Relaxed crystal structures

TaW2Mo3P2 (I222), relaxed in r2SCAN:
{"group": "I222", "cell": {"a": 9.839, "b": 9.897, "c": 4.858}, "sites": [["Ta", "4e", 0.3535, 0, 0], ["Mo", "4g", 0, 0.3536, 0], ["W", "8k", 0.0915, 0.0924, 0.2337], ["Mo", "8k", 0.1997, 0.201, 0.7282], ["P", "4f", 0.2911, 0, 0.5], ["P", "4h", 0.5, 0.789, 0]]}

Ta2WMo3P2 (Fmm2), relaxed in r2SCAN:
{"group": "Fmm2", "cell": {"a": 14.124, "b": 14.12, "c": 4.817}, "sites": [["Mo", "16e", 0.1788, 0.179, 0], ["W", "8d", 0.0913, 0, 0.2472], ["Mo", "8c", 0, 0.091, 0.7505], ["Ta", "8d", 0.1991, 0, 0.7624], ["Ta", "8c", 0, 0.1988, 0.2346], ["P", "16e", 0.146, 0.1463, 0.5007]]}

TaW2Mo3P2 (C2), no spin, relaxed in r2SCAN:
{"group": "I2", "cell": {"a": 9.917, "b": 9.906, "c": 4.804, "beta": 90.49}, "sites": [["Mo", "4c", 0.3563, 0, 0.0031], ["Mo", "2a", 0, 0.3573, 0], ["Mo", "2a", 0, 0.6454, 0], ["W", "4c", 0.0936, 0.0928, 0.2477], ["W", "4c", 0.9097, 0.9095, 0.2327], ["Ta", "4c", 0.2034, 0.2023, 0.7527], ["Mo", "4c", 0.8029, 0.8028, 0.7425], ["P", "4c", 0.2924, 0.997, 0.5025], ["P", "2b", 0.5, 0.7934, 0], ["P", "2b", 0.5, 0.2088, 0]]}

Ta3Mo3BP2 (P-62m), relaxed in r2SCAN:
{"group": "P-62m", "cell": {"a": 6.671, "c": 3.278}, "sites": [["Ta", "3g", 0.6062, 0, 0.5], ["Mo", "3f", 0.247, 0, 0], ["P", "2c", "1/3", "2/3", 0], ["B", "1b", 0, 0, 0.5]]}

Ta3Mo3B2P (P-62m), no spin, relaxed in r2SCAN:
{"group": "P-62m", "cell": {"a": 6.614, "c": 3.232}, "sites": [["Ta", "3g", 0.585, 0, 0.5], ["Mo", "3f", 0.2623, 0, 0], ["B", "2c", "1/3", "2/3", 0], ["P", "1b", 0, 0, 0.5]]}

Ta2Mo2BP (P-6), relaxed in r2SCAN:
{"group": "P-6", "cell": {"a": 6.648, "c": 6.484}, "sites": [["Ta", "6l", 0.5955, 0.9835, 0.2444], ["Mo", "3j", 0.249, 0.9998, 0], ["Mo", "3k", 0.2482, 0.0011, 0.5], ["B", "2g", 0, 0, 0.2493], ["B", "1c", "1/3", "2/3", 0], ["P", "1d", "1/3", "2/3", 0.5], ["P", "1e", "2/3", "1/3", 0], ["P", "1f", "2/3", "1/3", 0.5]]}

Ta2WMo3P2 (Fmm2), relaxed in PBEsol:
{"group": "Fmm2", "cell": {"a": 14.046, "b": 14.044, "c": 4.796}, "sites": [["Mo", "16e", 0.179, 0.1791, 0], ["W", "8d", 0.0914, 0, 0.2457], ["Mo", "8c", 0, 0.091, 0.7515], ["Ta", "8d", 0.1993, 0, 0.7606], ["Ta", "8c", 0, 0.1991, 0.2356], ["P", "16e", 0.146, 0.1466, 0.5008]]}

Ta2WMo3P2 (C2), relaxed in PBEsol:
{"group": "I2", "cell": {"a": 9.945, "b": 9.929, "c": 4.798, "beta": 90.52}, "sites": [["Mo", "4c", 0.3574, 0, 0.0013], ["Mo", "2a", 0, 0.3569, 0], ["Mo", "2a", 0, 0.6427, 0], ["W", "4c", 0.0964, 0.0964, 0.2468], ["Ta", "4c", 0.9084, 0.911, 0.2368], ["Ta", "4c", 0.2025, 0.2015, 0.7507], ["Mo", "4c", 0.8032, 0.8015, 0.7401], ["P", "4c", 0.2945, 0.9988, 0.4967], ["P", "2b", 0.5, 0.7938, 0], ["P", "2b", 0.5, 0.2061, 0]]}
